Relaxed structures: Cr2Al3

Films of Cr2Al3 with (001) faces were cut to different thicknesses. Each has the bulk's composition, and bare surfaces. The in-plane lattice was held at the bulk's, and all atoms relaxed.

The (001) surface of Cr2Al3 (P4132), 6.5 Å film, spin-polarized, relaxed in PBEsol (doubtful):
20
Lattice="6.4518 0 0 0 6.4518 0 0 0 18.8348" pbc="T T F"
Al 0.296 4.119 6.474
Cr 4.363 5.198 6.789
Al 1.895 6.13 7.075
Al 4.143 1.354 7.322
Cr 2.736 3.715 7.454
Al 0.735 1.915 7.964
Cr 5.967 6.025 8.192
Al 5.166 3.529 8.67
Cr 1.221 4.349 9.007
Al 3.535 5.602 9.194
Al 2.917 2.376 9.64
Cr 5.231 1.123 9.828
Al 1.286 0.303 10.165
Cr 0.485 2.799 10.643
Al 5.716 5.141 10.87
Cr 3.716 0.489 11.381
Al 2.309 4.58 11.513
Al 4.557 2.904 11.76
Cr 2.089 1.973 12.046
Al 6.155 0.893 12.361

The (001) surface of Cr2Al3 (P4132), 8.1 Å film, spin-polarized, relaxed in PBEsol (doubtful):
25
Lattice="6.4518 0 0 0 6.4518 0 0 0 20.4478" pbc="T T F"
Al 0.343 4.148 6.502
Cr 4.391 5.21 6.768
Al 1.912 6.16 7.046
Al 4.193 1.376 7.333
Cr 2.768 3.752 7.486
Al 0.752 1.925 7.99
Cr 6.006 6.054 8.2
Al 5.17 3.546 8.661
Cr 1.25 4.375 9.008
Al 3.569 5.717 9.127
Al 2.912 2.329 9.679
Cr 5.301 1.161 9.848
Al 1.282 0.331 10.224
Cr 0.452 2.764 10.6
Al 5.736 5.153 10.768
Al 2.348 4.495 11.321
Cr 3.69 0.363 11.44
Al 4.519 2.895 11.787
Cr 2.01 2.058 12.248
Al 6.14 0.861 12.457
Cr 4.313 5.297 12.962
Al 0.237 3.872 13.115
Al 1.905 6.153 13.402
Cr 2.855 3.673 13.68
Al 3.916 1.27 13.946

The (001) surface of Cr2Al3 (P4132), 9.7 Å film, spin-polarized, relaxed in PBEsol (doubtful):
30
Lattice="6.4518 0 0 0 6.4518 0 0 0 22.0607" pbc="T T F"
Al 0.311 4.16 6.477
Cr 4.372 5.237 6.774
Al 1.895 6.174 7.045
Al 4.152 1.393 7.314
Cr 2.732 3.756 7.464
Al 0.746 1.939 7.975
Cr 5.974 6.069 8.185
Al 5.143 3.555 8.637
Cr 1.232 4.375 9.007
Al 3.531 5.749 9.137
Al 2.921 2.338 9.672
Cr 5.29 1.19 9.853
Al 1.291 0.317 10.212
Cr 0.46 2.779 10.57
Al 5.663 5.173 10.729
Al 2.437 4.505 11.332
Cr 3.686 0.447 11.491
Al 4.517 2.909 11.849
Cr 2.064 2.035 12.208
Al 6.146 0.888 12.389
Al 0.305 3.928 12.924
Cr 4.458 5.303 13.054
Al 1.917 6.122 13.424
Cr 2.748 3.609 13.876
Al 3.972 1.286 14.086
Cr 5.957 5.921 14.597
Al 0.926 1.833 14.746
Al 5.121 3.504 15.016
Cr 1.146 4.441 15.286
Al 3.537 5.518 15.584

The (001) surface of Cr2Al3 (P4132), 11.3 Å film, spin-polarized, relaxed in PBEsol (doubtful):
35
Lattice="6.4518 0 0 0 6.4518 0 0 0 23.6737" pbc="T T F"
Al 0.305 4.149 6.488
Cr 4.36 5.222 6.771
Al 1.88 6.162 7.044
Al 4.146 1.382 7.318
Cr 2.724 3.739 7.475
Al 0.726 1.928 7.985
Cr 5.961 6.056 8.185
Al 5.133 3.546 8.642
Cr 1.226 4.367 9.013
Al 3.52 5.748 9.13
Al 2.903 2.324 9.681
Cr 5.27 1.176 9.852
Al 1.267 0.313 10.202
Cr 0.43 2.775 10.586
Al 5.626 5.159 10.729
Al 2.431 4.517 11.337
Cr 3.648 0.432 11.483
Al 4.518 2.905 11.837
Cr 2.044 2.035 12.191
Al 6.13 0.818 12.337
Al 0.32 4.013 12.944
Cr 4.388 5.269 13.087
Al 1.926 6.105 13.472
Cr 2.789 3.657 13.822
Al 3.937 1.29 13.993
Al 0.909 1.907 14.544
Cr 5.98 6.065 14.66
Al 5.159 3.52 15.031
Cr 1.217 4.348 15.488
Al 3.541 5.565 15.689
Cr 5.352 1.111 16.199
Al 2.995 2.533 16.356
Al 1.323 0.267 16.629
Cr 0.383 2.747 16.902
Al 5.762 5.144 17.185
